Relaxed point defects in GeZn2Se4 (I-4)

Each is one defect in a periodic cell, named by the atoms that it adds and removes. Nearby atoms may have rearranged, and its site needn't be the most stable one. Unless it was free, the lattice is the bulk crystal's, which may come from another functional.

One Se vacancy (Ge8Se31Zn16, charge +2), relaxed in r2SCAN:
55
Lattice="-10.9691 0 0 0 -10.9691 0 -5.4846 -5.4846 11.123" pbc="T T T"
Ge -10.934 -5.488 0.021
Ge -5.416 -5.445 0.032
Ge -5.47 -0.032 0.017
Zn -8.15 -2.833 0.091
Se -1.409 -6.788 1.395
Se -4.047 -9.773 1.473
Se -6.845 -6.701 1.482
Se -9.518 -4.302 1.512
Se -4.044 -4.214 1.527
Se -6.961 -1.182 1.47
Se -1.412 -1.25 1.475
Zn -5.457 -8.264 2.805
Zn -10.935 -2.795 2.815
Zn -5.505 -2.67 2.797
Zn -11.24 -7.876 3.194
Se -9.483 -12.273 4.093
Se -3.971 -12.258 4.119
Se -12.494 -9.652 4.137
Se -7.02 -9.649 4.087
Se -3.982 -6.812 4.117
Se -9.398 -6.748 4.123
Se -12.49 -4.163 4.114
Se -6.99 -4.122 4.098
Zn -5.498 -5.47 5.537
Ge -8.224 -13.682 5.557
Ge -2.747 -13.694 5.567
Zn -10.946 -10.967 5.59
Zn -5.504 -10.947 5.558
Ge -8.215 -8.249 5.582
Ge -2.787 -8.227 5.603
Zn -10.969 -5.453 5.586
Se -12.285 -12.473 7.03
Se -6.785 -12.484 7.023
Se -9.649 -9.451 7.04
Se -12.273 -7.02 7.027
Se -6.795 -6.989 7.016
Se -4.198 -3.951 7.006
Se -9.681 -3.914 7.022
Se -4.199 -9.451 7.059
Zn -8.317 -5.521 8.22
Zn -13.703 -5.445 8.204
Zn -13.72 -10.966 8.315
Zn -8.212 -10.98 8.311
Se -12.171 -15.106 9.617
Se -6.713 -15.095 9.609
Se -15.217 -12.425 9.668
Se -9.71 -12.37 9.684
Se -12.194 -9.57 9.678
Se -6.711 -9.577 9.68
Se -15.081 -6.942 9.669
Se -9.725 -6.924 9.668
Zn -13.306 -13.362 10.783
Ge -5.796 -5.89 10.772
Zn -8.262 -13.785 11.107
Zn -8.267 -8.302 11.102

One Se vacancy (Ge8Se31Zn16, charge -2), relaxed in r2SCAN:
55
Lattice="-10.9691 0 0 0 -10.9691 0 -5.4846 -5.4846 11.123" pbc="T T T"
Ge -5.477 -10.975 0.021
Ge -5.481 -5.426 0.007
Zn -2.714 -2.735 0.012
Ge -10.7 -10.743 0.247
Se -1.435 -6.705 1.426
Se -9.536 -4.242 1.418
Se -1.379 -1.309 1.38
Se -6.977 -1.207 1.428
Se -4.057 -9.747 1.476
Se -6.85 -6.684 1.53
Se -4.094 -4.198 1.473
Zn -11.015 -2.753 2.741
Zn -5.522 -2.678 2.773
Zn -5.415 -8.232 2.861
Zn -11.053 -7.928 3.018
Se -12.098 -9.866 3.583
Se -9.422 -12.404 4.084
Se -4.016 -12.227 4.095
Se -7.058 -9.629 4.067
Se -9.405 -6.672 4.136
Se -12.516 -4.151 4.1
Se -6.895 -4.177 4.129
Se -3.906 -6.94 4.189
Zn -10.923 -10.942 5.388
Ge -2.774 -13.679 5.538
Zn -5.367 -5.574 5.539
Zn -5.547 -10.952 5.587
Ge -8.23 -8.204 5.57
Zn -11.055 -5.45 5.616
Ge -8.21 -2.819 5.581
Ge -13.57 -8.588 5.676
Se -12.299 -12.396 6.932
Se -6.837 -12.486 7.015
Se -9.693 -9.461 6.97
Se -6.82 -6.983 7.035
Se -9.668 -3.997 7.034
Se -4.176 -3.948 7.011
Se -12.231 -6.883 7.102
Se -4.467 -9.593 7.22
Zn -13.855 -11.027 8.28
Zn -8.265 -10.982 8.287
Zn -13.764 -5.535 8.316
Zn -8.25 -5.486 8.383
Se -12.286 -9.61 9.635
Se -15.289 -6.86 9.639
Se -12.244 -15.057 9.695
Se -6.747 -15.104 9.701
Se -15.24 -12.495 9.739
Se -9.74 -12.363 9.701
Se -6.787 -9.58 9.659
Se -9.764 -6.93 9.689
Zn -13.412 -13.427 10.963
Zn -13.777 -8.177 10.998
Zn -8.195 -13.772 11.081
Ge -5.496 -10.952 11.116

One Se vacancy (Ge8Se31Zn16, charge +1, atomic moments summing to 0.6 μB), relaxed in r2SCAN:
55
Lattice="-10.9691 0 0 0 -10.9691 0 -5.4846 -5.4846 11.123" pbc="T T T"
Ge -10.932 -5.482 0.014
Ge -5.426 -5.434 0.018
Ge -10.94 -0.03 0.003
Ge -5.475 -0.039 0.014
Se -1.417 -6.774 1.392
Se -4.056 -9.772 1.465
Se -6.855 -6.703 1.469
Se -9.519 -4.278 1.484
Se -4.043 -4.2 1.492
Se -1.421 -1.258 1.468
Se -6.971 -1.199 1.452
Zn -5.462 -8.267 2.786
Zn -10.985 -2.767 2.768
Zn -5.515 -2.691 2.775
Zn -11.234 -7.886 3.16
Se -9.487 -12.302 4.092
Se -3.985 -12.279 4.114
Se -12.486 -9.664 4.113
Se -7.025 -9.651 4.078
Se -9.406 -6.753 4.117
Se -3.992 -6.817 4.112
Se -12.485 -4.175 4.114
Se -6.983 -4.143 4.102
Zn -5.52 -10.973 5.544
Ge -8.229 -13.706 5.556
Zn -10.948 -10.993 5.576
Ge -8.215 -8.246 5.58
Ge -2.777 -8.238 5.583
Zn -10.969 -5.451 5.589
Zn -5.496 -5.479 5.563
Ge -2.759 -2.752 5.563
Se -12.292 -12.49 7.02
Se -6.8 -12.488 7.016
Se -9.652 -9.467 7.024
Se -4.197 -9.463 7.033
Se -12.28 -7.021 7.008
Se -6.802 -7 7.027
Se -9.651 -3.956 7.035
Se -4.182 -3.98 7.027
Zn -13.718 -10.972 8.304
Zn -8.226 -10.993 8.321
Zn -13.762 -5.547 8.286
Zn -8.248 -5.506 8.328
Se -12.189 -15.129 9.605
Se -6.73 -15.075 9.646
Se -15.219 -6.962 9.649
Se -15.217 -12.424 9.656
Se -9.733 -12.379 9.683
Se -12.208 -9.572 9.664
Se -6.711 -9.585 9.665
Se -9.73 -6.933 9.671
Zn -13.305 -13.371 10.765
Zn -8.239 -13.795 11.073
Zn -13.705 -8.255 11.112
Zn -8.192 -8.237 11.112

One Zn vacancy (Ge8Se32Zn15, charge -2), relaxed in r2SCAN:
55
Lattice="-10.9691 0 0 0 -10.9691 0 -5.4846 -5.4846 11.123" pbc="T T T"
Ge -10.97 -10.968 0.019
Ge -5.486 -10.963 0.003
Zn -2.741 -8.208 0.023
Ge -10.971 -5.482 0.007
Zn -8.218 -2.753 0.022
Se -6.893 -6.756 1.433
Se -4.075 -4.232 1.441
Se -9.565 -9.707 1.467
Se -4.043 -9.744 1.474
Se -1.41 -6.717 1.472
Se -9.55 -4.257 1.47
Se -1.398 -1.28 1.454
Se -6.912 -1.225 1.47
Zn -5.458 -8.228 2.799
Zn -5.501 -2.741 2.801
Zn -11.02 -8.246 2.865
Zn -10.908 -2.724 2.866
Se -9.479 -12.261 4.137
Se -3.988 -12.321 4.124
Se -12.468 -9.67 4.13
Se -6.985 -9.611 4.119
Se -9.453 -6.818 4.12
Se -3.995 -6.781 4.106
Se -6.979 -4.179 4.105
Se -12.491 -4.146 4.119
Ge -8.259 -13.672 5.49
Zn -5.492 -10.973 5.548
Ge -2.717 -8.263 5.489
Zn -10.974 -5.489 5.544
Zn -5.492 -5.487 5.547
Ge -13.684 -13.69 5.635
Ge -8.25 -8.243 5.634
Se -12.266 -12.505 7.014
Se -6.815 -12.484 7.001
Se -4.16 -9.46 6.991
Se -9.672 -9.443 6.99
Se -12.308 -6.991 6.996
Se -6.768 -6.97 7.023
Se -9.632 -3.99 6.987
Se -4.202 -4.003 7.008
Zn -13.692 -11.025 8.238
Zn -8.247 -10.904 8.238
Zn -13.711 -5.472 8.299
Zn -8.231 -5.495 8.307
Se -12.204 -15.028 9.647
Se -6.75 -15.047 9.686
Se -15.225 -12.364 9.657
Se -9.695 -12.353 9.66
Se -12.244 -9.576 9.659
Se -6.72 -9.564 9.657
Se -15.19 -6.884 9.687
Se -9.746 -6.902 9.653
Zn -13.731 -13.719 11.086
Ge -10.973 -10.971 11.108
Zn -8.224 -8.229 11.086

One Zn vacancy (Ge8Se32Zn15, charge -1, atomic moments summing to 0.7 μB), relaxed in r2SCAN:
55
Lattice="-10.9691 0 0 0 -10.9691 0 -5.4846 -5.4846 11.123" pbc="T T T"
Ge -10.968 -10.966 0.012
Ge -0.012 -5.486 0.008
Zn -8.224 -2.755 0.007
Ge -5.489 -0.002 0.001
Se -6.904 -6.74 1.431
Se -9.548 -9.723 1.463
Se -4.043 -9.736 1.454
Se -1.429 -6.727 1.47
Se -9.55 -4.258 1.464
Se -4.063 -4.237 1.453
Se -6.918 -1.231 1.467
Se -1.406 -1.25 1.466
Zn -11.015 -8.256 2.817
Zn -5.488 -8.245 2.763
Zn -10.907 -2.714 2.825
Zn -5.476 -2.723 2.787
Se -3.969 -12.288 4.122
Se -7.001 -9.641 4.107
Se -9.464 -6.801 4.091
Se -3.992 -6.821 4.087
Se -6.978 -4.155 4.095
Se -12.486 -4.145 4.105
Se -9.558 -12.258 4.218
Se -12.328 -9.673 4.267
Ge -8.265 -13.682 5.511
Ge -13.686 -8.26 5.52
Zn -10.979 -5.488 5.542
Zn -5.492 -5.499 5.521
Ge -13.69 -13.698 5.61
Zn -5.494 -10.978 5.557
Ge -8.249 -8.228 5.581
Se -6.83 -12.472 7.009
Se -4.16 -9.471 7
Se -9.674 -9.396 7.009
Se -12.311 -6.976 7.011
Se -6.77 -6.99 7.009
Se -9.636 -4.003 6.997
Se -4.21 -4.008 6.992
Se -12.272 -12.568 7.067
Zn -13.693 -11.028 8.244
Zn -8.259 -10.903 8.251
Zn -13.723 -5.462 8.31
Zn -8.211 -5.491 8.3
Se -12.199 -15.021 9.646
Se -6.735 -15.041 9.671
Se -15.231 -12.368 9.66
Se -9.715 -12.357 9.651
Se -12.242 -9.576 9.655
Se -6.72 -9.55 9.657
Se -15.202 -6.888 9.677
Se -9.718 -6.899 9.661
Zn -13.731 -13.715 11.088
Zn -8.228 -13.694 11.116
Ge -10.969 -10.964 11.111
Zn -8.208 -8.226 11.113

One Ge vacancy (Ge7Se32Zn16, charge -4), relaxed in r2SCAN:
55
Lattice="-10.9691 0 0 0 -10.9691 0 -5.4846 -5.4846 11.123" pbc="T T T"
Ge -5.482 -10.967 0.008
Zn -8.3 -8.346 0.104
Zn -2.677 -2.633 0.089
Se -9.55 -9.76 1.448
Se -6.911 -6.729 1.434
Se -4.059 -4.259 1.433
Se -9.554 -4.246 1.442
Se -6.92 -1.25 1.433
Se -1.458 -1.215 1.45
Se -4.055 -9.726 1.462
Se -1.413 -6.714 1.452
Zn -10.807 -8.24 2.641
Zn -11.125 -2.707 2.626
Zn -5.497 -8.236 2.736
Zn -5.473 -2.734 2.712
Se -9.496 -12.332 4.044
Se -4.003 -12.302 4.112
Se -12.444 -9.577 4.059
Se -6.986 -9.636 4.115
Se -9.459 -6.774 4.137
Se -4.02 -6.82 4.137
Se -12.469 -4.181 4.133
Se -6.948 -4.138 4.129
Zn -10.964 -10.961 5.472
Ge -8.259 -13.7 5.55
Zn -5.499 -10.98 5.556
Ge -13.687 -8.232 5.565
Ge -8.209 -8.2 5.573
Zn -10.965 -5.476 5.574
Zn -5.483 -5.479 5.638
Ge -2.753 -2.764 5.563
Se -6.802 -12.491 7.014
Se -12.293 -12.432 6.985
Se -9.623 -9.512 6.993
Se -4.16 -9.48 7.002
Se -12.258 -6.997 7.007
Se -9.651 -3.986 7.01
Se -6.823 -6.984 7.072
Se -4.117 -3.996 7.063
Zn -8.206 -11.004 8.372
Zn -13.715 -10.947 8.37
Zn -13.732 -5.611 8.463
Zn -8.173 -5.363 8.471
Se -6.654 -15.11 9.712
Se -12.192 -15.029 9.678
Se -15.202 -12.379 9.665
Se -9.701 -12.402 9.704
Se -6.742 -9.554 9.668
Se -12.226 -9.545 9.698
Se -9.752 -6.896 9.663
Se -15.283 -6.822 9.677
Zn -8.072 -13.815 11.015
Zn -13.872 -8.137 10.976
Ge -10.97 -10.979 11.119
Ge -5.487 -10.969 11.119

One Ge vacancy (Ge7Se32Zn16, charge -3, atomic moments summing to 0.6 μB), relaxed in r2SCAN:
55
Lattice="-10.9691 0 0 0 -10.9691 0 -5.4846 -5.4846 11.123" pbc="T T T"
Ge -5.489 -10.967 0.005
Ge -0.001 -5.483 0.003
Zn -2.673 -2.631 0.049
Zn -8.303 -8.363 0.074
Se -6.915 -6.733 1.419
Se -1.413 -6.731 1.444
Se -9.555 -4.227 1.439
Se -4.043 -4.249 1.424
Se -6.903 -1.256 1.446
Se -9.492 -9.793 1.506
Se -4.078 -9.72 1.466
Se -1.492 -1.155 1.456
Zn -10.836 -8.261 2.642
Zn -11.088 -2.668 2.617
Zn -5.508 -8.231 2.748
Zn -5.468 -2.743 2.724
Se -9.484 -12.315 4.057
Se -4.007 -12.3 4.114
Se -12.449 -9.592 4.064
Se -6.989 -9.636 4.127
Se -9.464 -6.789 4.115
Se -4.012 -6.82 4.123
Se -12.472 -4.14 4.099
Se -6.959 -4.143 4.117
Zn -10.969 -10.963 5.491
Zn -10.973 -5.468 5.533
Ge -8.255 -2.736 5.547
Zn -5.489 -10.966 5.572
Ge -13.689 -8.232 5.559
Ge -8.219 -8.196 5.575
Zn -5.481 -5.48 5.612
Ge -2.756 -2.755 5.566
Se -6.804 -12.496 7.02
Se -12.295 -12.443 6.996
Se -9.628 -9.503 6.999
Se -4.161 -9.459 7.015
Se -12.254 -6.988 6.985
Se -9.663 -3.979 6.997
Se -6.82 -6.972 7.062
Se -4.114 -4.014 7.053
Zn -13.731 -10.966 8.363
Zn -8.201 -10.984 8.366
Zn -13.725 -5.624 8.441
Zn -8.184 -5.352 8.429
Se -12.194 -15.035 9.663
Se -15.219 -12.4 9.677
Se -9.703 -12.395 9.687
Se -12.223 -9.561 9.679
Se -6.72 -9.54 9.667
Se -9.745 -6.884 9.654
Se -15.254 -6.786 9.745
Se -6.685 -15.251 9.861
Zn -8.12 -13.809 11.026
Zn -13.816 -8.141 10.99
Ge -10.966 -10.976 11.112

One interstitial Se atom (Ge8Se33Zn16, charge -2), loosely relaxed in r2SCAN:
57
Lattice="-10.9691 0 0 0 -10.9691 0 -5.4846 -5.4846 11.123" pbc="T T T"
Ge -5.508 -10.923 0.004
Ge -10.884 -10.73 0.096
Ge -0.086 -5.126 0.058
Zn -8.252 -2.828 0.137
Se -0.873 -2.902 0.861
Se -4.063 -9.717 1.432
Se -9.348 -9.501 1.417
Se -1.429 -6.705 1.43
Se -4.083 -4.297 1.364
Se -6.825 -6.829 1.46
Se -6.88 -1.229 1.47
Se -9.074 -4.539 1.647
Se -1.308 -11.453 1.778
Zn -10.944 -8.159 2.701
Zn -5.43 -2.76 2.713
Zn -5.442 -8.281 2.819
Zn -10.677 -3.245 2.937
Se -9.505 -12.404 4.031
Se -12.518 -9.58 4.025
Se -3.944 -12.351 4.12
Se -6.994 -9.669 4.135
Se -4.003 -6.815 4.137
Se -6.875 -4.211 4.083
Se -9.495 -6.807 4.189
Se -12.471 -4.304 4.244
Zn -11.056 -11.027 5.373
Ge -8.197 -2.815 5.476
Zn -5.465 -11.005 5.568
Ge -8.253 -8.26 5.592
Ge -13.697 -8.217 5.611
Zn -5.464 -5.506 5.596
Ge -13.694 -2.804 5.61
Zn -10.991 -5.577 5.724
Se -6.841 -12.549 6.933
Se -9.816 -9.527 6.874
Se -12.296 -12.447 6.996
Se -4.195 -9.471 7.024
Se -6.808 -6.999 7.032
Se -9.596 -4.004 7.01
Se -4.185 -3.983 7.072
Se -12.326 -7.02 7.177
Zn -8.48 -11.166 8.099
Zn -13.742 -10.95 8.353
Zn -13.779 -5.506 8.431
Zn -8.145 -5.45 8.378
Se -6.964 -9.741 9.13
Se -12.225 -15.021 9.628
Se -6.654 -14.929 9.613
Se -9.735 -6.824 9.641
Se -9.822 -12.484 9.653
Se -15.278 -12.219 9.692
Se -12.211 -9.554 9.681
Se -15.242 -6.87 9.817
Zn -8.387 -8.555 10.71
Zn -13.695 -13.531 10.985
Zn -8.175 -13.666 11.099
Ge -11.008 -11.029 11.113

One interstitial Se atom (Ge8Se33Zn16, charge -1, atomic moments summing to 0.7 μB), relaxed in r2SCAN:
57
Lattice="-10.9691 0 0 0 -10.9691 0 -5.4846 -5.4846 11.123" pbc="T T T"
Ge -10.841 -10.652 0.047
Zn -8.25 -2.772 0.096
Se -1.09 -2.639 0.957
Se -4.073 -9.739 1.424
Se -9.347 -9.483 1.439
Se -6.867 -6.822 1.45
Se -1.429 -6.741 1.447
Se -4.109 -4.319 1.364
Se -6.892 -1.223 1.465
Se -9.163 -4.457 1.595
Se -1.235 -11.449 1.789
Zn -5.436 -2.753 2.71
Zn -5.465 -8.289 2.792
Zn -10.924 -8.13 2.764
Zn -10.755 -3.243 2.96
Se -9.522 -12.41 4.04
Se -3.917 -12.355 4.087
Se -7.002 -9.676 4.119
Se -12.451 -9.562 4.129
Se -4.006 -6.831 4.104
Se -6.899 -4.196 4.07
Se -9.466 -6.783 4.209
Se -12.484 -4.349 4.259
Zn -10.991 -11.031 5.467
Zn -5.464 -11.029 5.518
Ge -8.206 -2.81 5.49
Ge -8.224 -8.256 5.594
Ge -2.767 -8.212 5.599
Zn -5.47 -5.513 5.57
Ge -13.694 -2.808 5.6
Zn -10.975 -5.581 5.75
Se -6.813 -12.551 6.929
Se -9.729 -9.519 6.941
Se -12.274 -12.488 7.003
Se -4.201 -9.494 6.994
Se -6.783 -7.004 7.035
Se -9.593 -3.996 7.031
Se -4.188 -4.003 7.046
Se -12.346 -7.061 7.154
Zn -8.366 -11.142 8.174
Zn -13.728 -10.975 8.31
Zn -13.775 -5.513 8.41
Zn -8.139 -5.461 8.368
Se -6.873 -9.67 9.246
Se -12.209 -15.04 9.609
Se -6.687 -14.904 9.609
Se -9.804 -12.457 9.647
Se -15.231 -12.333 9.616
Se -9.774 -6.834 9.585
Se -12.245 -9.565 9.672
Se -15.274 -6.844 9.813
Zn -8.5 -8.552 10.706
Zn -13.66 -13.577 10.973
Ge -10.997 -16.431 11.109
Zn -8.215 -13.677 11.117
Ge -11.036 -11.034 11.107
Ge -16.449 -10.805 11.119

One interstitial Zn atom (Ge8Se32Zn17, charge +2), loosely relaxed in r2SCAN:
57
Lattice="-10.9691 0 0 0 -10.9691 0 -5.4846 -5.4846 11.123" pbc="T T T"
Se -1.336 -6.87 1.368
Se -4.148 -4.102 1.36
Se -6.942 -1.235 1.441
Se -4.063 -9.774 1.462
Se -9.513 -9.749 1.461
Se -6.924 -6.712 1.461
Se -9.526 -4.263 1.47
Se -1.421 -1.204 1.459
Zn -5.546 -8.296 2.693
Zn -10.895 -2.666 2.694
Zn -2.748 -5.49 2.768
Zn -10.883 -8.298 2.863
Zn -5.57 -2.674 2.855
Se -9.457 -12.269 4.111
Se -3.976 -12.279 4.088
Se -12.484 -9.657 4.098
Se -6.995 -9.658 4.108
Se -9.434 -6.807 4.11
Se -7.027 -4.158 4.106
Se -4.114 -6.884 4.2
Se -12.34 -4.086 4.193
Ge -8.239 -13.693 5.576
Ge -2.812 -13.675 5.604
Zn -10.969 -10.986 5.569
Zn -5.485 -10.958 5.565
Ge -13.643 -8.265 5.615
Ge -8.215 -8.243 5.576
Zn -10.867 -5.548 5.64
Zn -5.588 -5.422 5.637
Se -12.294 -12.503 7.024
Se -6.787 -12.481 7.023
Se -9.662 -9.463 7.018
Se -4.162 -9.447 7.022
Se -9.648 -3.955 7.047
Se -4.178 -3.989 7.037
Se -12.267 -6.99 7.051
Se -6.801 -7.021 7.053
Zn -13.72 -10.979 8.319
Zn -8.228 -10.972 8.3
Zn -8.223 -5.482 8.327
Zn -13.704 -5.48 8.368
Se -6.704 -15.039 9.636
Se -12.208 -9.566 9.648
Se -6.738 -9.541 9.644
Se -9.752 -6.888 9.635
Se -12.204 -15.018 9.663
Se -15.235 -12.373 9.659
Se -9.723 -12.393 9.651
Se -15.226 -6.901 9.658
Zn -8.294 -13.823 11.042
Zn -8.158 -8.117 11.036
Ge -16.437 -16.438 11.118
Zn -13.727 -13.717 11.104
Ge -11.013 -11.028 11.073
Ge -16.418 -10.902 11.08
Zn -13.711 -8.232 11.093
Ge -10.992 -5.496 11.113

One interstitial Ge atom (Ge9Se32Zn16, charge +4), relaxed in r2SCAN:
57
Lattice="-10.9691 0 0 0 -10.9691 0 -5.4846 -5.4846 11.123" pbc="T T T"
Se -1.338 -6.874 1.4
Se -4.148 -4.098 1.385
Se -6.94 -1.251 1.438
Se -4.067 -9.815 1.483
Se -9.513 -9.73 1.462
Se -6.95 -6.698 1.46
Se -9.494 -4.275 1.471
Se -1.417 -1.165 1.464
Zn -5.597 -8.334 2.612
Zn -10.847 -2.627 2.601
Ge -2.743 -5.486 2.771
Zn -5.612 -2.618 2.939
Zn -10.843 -8.356 2.955
Se -9.486 -12.274 4.106
Se -3.97 -12.245 4.086
Se -12.489 -9.697 4.104
Se -6.971 -9.656 4.111
Se -9.389 -6.817 4.089
Se -7.066 -4.153 4.091
Se -4.116 -6.876 4.178
Se -12.332 -4.098 4.174
Ge -8.253 -13.678 5.575
Ge -2.902 -13.643 5.645
Zn -10.961 -11.007 5.593
Zn -5.489 -10.949 5.586
Ge -8.198 -8.254 5.58
Ge -13.547 -8.296 5.66
Zn -10.792 -5.634 5.661
Zn -5.655 -5.345 5.664
Se -12.308 -12.541 7.026
Se -6.78 -12.495 7.025
Se -9.665 -9.453 7.017
Se -4.149 -9.412 7.017
Se -6.784 -7.01 7.044
Se -9.669 -3.959 7.026
Se -12.238 -6.983 7.091
Se -4.202 -3.991 7.074
Zn -13.723 -10.984 8.323
Zn -8.222 -10.97 8.26
Zn -8.235 -5.483 8.327
Zn -13.708 -5.481 8.397
Se -6.715 -15.019 9.645
Se -9.707 -12.413 9.621
Se -12.18 -9.566 9.645
Se -6.746 -9.518 9.609
Se -12.2 -15.01 9.658
Se -15.265 -12.374 9.668
Se -15.235 -6.908 9.662
Se -9.758 -6.905 9.651
Zn -8.37 -13.897 11.02
Ge -11.049 -11.109 11.02
Ge -16.38 -10.815 11.03
Zn -8.088 -8.046 11
Ge -16.427 -16.42 11.11
Zn -13.731 -13.721 11.094
Zn -13.704 -8.227 11.08
Ge -11.006 -5.498 11.11

One interstitial Ge atom (Ge9Se32Zn16, charge +2), loosely relaxed in r2SCAN:
57
Lattice="-10.9691 0 0 0 -10.9691 0 -5.4846 -5.4846 11.123" pbc="T T T"
Se -1.307 -6.903 1.334
Se -4.303 -4.078 1.345
Se -6.962 -1.216 1.425
Se -4.076 -9.772 1.467
Se -9.519 -9.729 1.462
Se -6.925 -6.747 1.457
Se -9.508 -4.298 1.457
Se -1.411 -1.188 1.463
Ge -1.898 -4.5 1.845
Zn -10.825 -2.619 2.741
Zn -5.454 -8.213 2.78
Zn -10.885 -8.313 2.919
Zn -5.64 -2.61 2.922
Se -3.97 -12.274 4.092
Se -9.403 -12.226 4.128
Se -12.502 -9.655 4.11
Se -6.972 -9.625 4.09
Se -9.426 -6.807 4.125
Se -3.952 -6.767 4.079
Se -7.038 -4.165 4.117
Se -12.295 -4.069 4.295
Zn -5.502 -5.507 5.534
Ge -8.23 -13.701 5.592
Ge -2.828 -13.673 5.63
Zn -10.968 -10.95 5.565
Zn -5.494 -10.942 5.555
Ge -8.191 -8.243 5.583
Ge -2.753 -8.213 5.56
Zn -10.86 -5.616 5.695
Se -12.276 -12.489 7.011
Se -6.776 -12.479 7.026
Se -9.649 -9.448 7.025
Se -4.187 -9.44 7.008
Se -6.779 -7.001 7.035
Se -4.209 -4.006 7.025
Se -12.298 -7.039 7.058
Se -9.651 -3.96 7.052
Zn -8.226 -10.974 8.289
Zn -13.696 -10.945 8.252
Zn -13.725 -5.503 8.33
Zn -8.186 -5.46 8.314
Se -12.224 -15.038 9.637
Se -15.156 -12.424 9.575
Se -9.738 -12.396 9.627
Se -12.221 -9.556 9.626
Se -9.759 -6.85 9.601
Se -6.699 -15.015 9.652
Se -6.741 -9.576 9.667
Se -15.239 -6.904 9.662
Zn -8.339 -13.832 11.035
Ge -11.072 -11.063 11.036
Ge -16.326 -10.994 10.998
Zn -8.212 -8.058 11
Ge -16.428 -16.425 11.118
Zn -13.697 -13.739 11.104
Zn -13.719 -8.234 11.087
Ge -11.002 -5.477 11.109

One interstitial Ge atom (Ge9Se32Zn16, charge +3, atomic moments summing to 0.7 μB), loosely relaxed in r2SCAN:
57
Lattice="-10.9691 0 0 0 -10.9691 0 -5.4846 -5.4846 11.123" pbc="T T T"
Se -1.263 -6.946 1.292
Se -4.189 -4.043 1.327
Se -6.949 -1.233 1.44
Se -9.501 -9.754 1.458
Se -4.056 -9.781 1.465
Se -6.934 -6.703 1.46
Se -9.514 -4.275 1.468
Se -1.423 -1.187 1.456
Zn -10.864 -2.639 2.641
Zn -5.583 -8.328 2.651
Ge -2.738 -5.514 2.761
Zn -10.852 -8.339 2.911
Zn -5.606 -2.637 2.909
Se -9.464 -12.267 4.11
Se -3.975 -12.263 4.096
Se -12.5 -9.663 4.101
Se -7.003 -9.667 4.111
Se -9.422 -6.805 4.105
Se -7.048 -4.156 4.109
Se -12.3 -4.035 4.237
Se -4.188 -6.926 4.264
Ge -8.255 -13.688 5.584
Ge -2.84 -13.642 5.643
Zn -10.966 -10.985 5.573
Zn -5.495 -10.953 5.577
Ge -8.211 -8.244 5.58
Ge -13.629 -8.292 5.655
Zn -10.835 -5.582 5.666
Zn -5.647 -5.376 5.686
Se -12.281 -12.504 7.034
Se -6.789 -12.489 7.023
Se -9.664 -9.457 7.016
Se -4.165 -9.456 7.045
Se -12.265 -6.991 7.066
Se -6.8 -7.031 7.069
Se -9.66 -3.954 7.055
Se -4.186 -3.983 7.058
Zn -13.693 -10.971 8.323
Zn -8.225 -10.969 8.281
Zn -8.231 -5.489 8.324
Zn -13.703 -5.477 8.379
Se -6.699 -15.044 9.618
Se -15.208 -12.377 9.637
Se -9.726 -12.386 9.637
Se -12.194 -9.543 9.639
Se -6.736 -9.539 9.63
Se -9.764 -6.892 9.626
Se -12.193 -15.022 9.665
Se -15.225 -6.903 9.656
Zn -8.333 -13.87 10.991
Ge -11.038 -11.042 11.046
Ge -16.375 -10.884 11.033
Zn -8.121 -8.068 10.994
Ge -16.429 -16.434 11.111
Zn -13.719 -13.723 11.098
Zn -13.71 -8.229 11.089
Ge -10.991 -5.501 11.115

One interstitial Ge atom (Ge9Se32Zn16, charge +1, atomic moments summing to 0.6 μB), loosely relaxed in r2SCAN:
57
Lattice="-10.9691 0 0 0 -10.9691 0 -5.4846 -5.4846 11.123" pbc="T T T"
Ge -10.936 -10.945 0.004
Se -1.358 -6.893 1.317
Se -4.07 -9.768 1.441
Se -9.471 -4.285 1.434
Se -4.218 -4.083 1.389
Se -6.94 -1.226 1.434
Se -9.516 -9.715 1.464
Se -7.002 -6.814 1.467
Se -1.398 -1.209 1.472
Ge -1.826 -4.402 1.902
Zn -10.787 -2.626 2.741
Zn -5.493 -8.241 2.751
Zn -10.915 -8.285 2.862
Zn -5.564 -2.619 2.904
Se -9.404 -12.212 4.137
Se -3.975 -12.234 4.115
Se -6.962 -9.654 4.109
Se -12.498 -9.642 4.1
Se -9.439 -6.814 4.107
Se -3.98 -6.783 4.058
Se -7.019 -4.142 4.105
Se -12.288 -4.068 4.306
Ge -2.763 -8.207 5.547
Zn -5.504 -5.505 5.527
Ge -8.22 -13.692 5.589
Ge -2.835 -13.661 5.647
Zn -10.988 -10.945 5.573
Zn -5.487 -10.949 5.59
Ge -8.199 -8.252 5.569
Zn -10.852 -5.632 5.686
Se -12.292 -12.455 7.035
Se -6.779 -12.48 7.042
Se -9.652 -9.454 7.024
Se -4.196 -9.413 7.013
Se -12.308 -7.03 7.044
Se -6.794 -6.993 7.018
Se -9.648 -3.967 7.036
Se -4.234 -4.016 7.038
Zn -8.245 -10.991 8.317
Zn -13.708 -10.908 8.271
Zn -13.734 -5.504 8.326
Zn -8.191 -5.46 8.318
Se -12.233 -15.044 9.632
Se -6.686 -15.026 9.636
Se -15.172 -12.404 9.574
Se -9.757 -12.445 9.577
Se -12.213 -9.564 9.617
Se -9.749 -6.857 9.611
Se -6.753 -9.571 9.672
Se -15.222 -6.913 9.665
Zn -8.33 -13.831 10.988
Ge -16.351 -10.991 11.022
Zn -8.222 -8.076 11.042
Zn -13.725 -13.751 11.09
Ge -11.071 -11.095 11.076
Zn -13.671 -8.236 11.067
Ge -11.004 -5.481 11.106
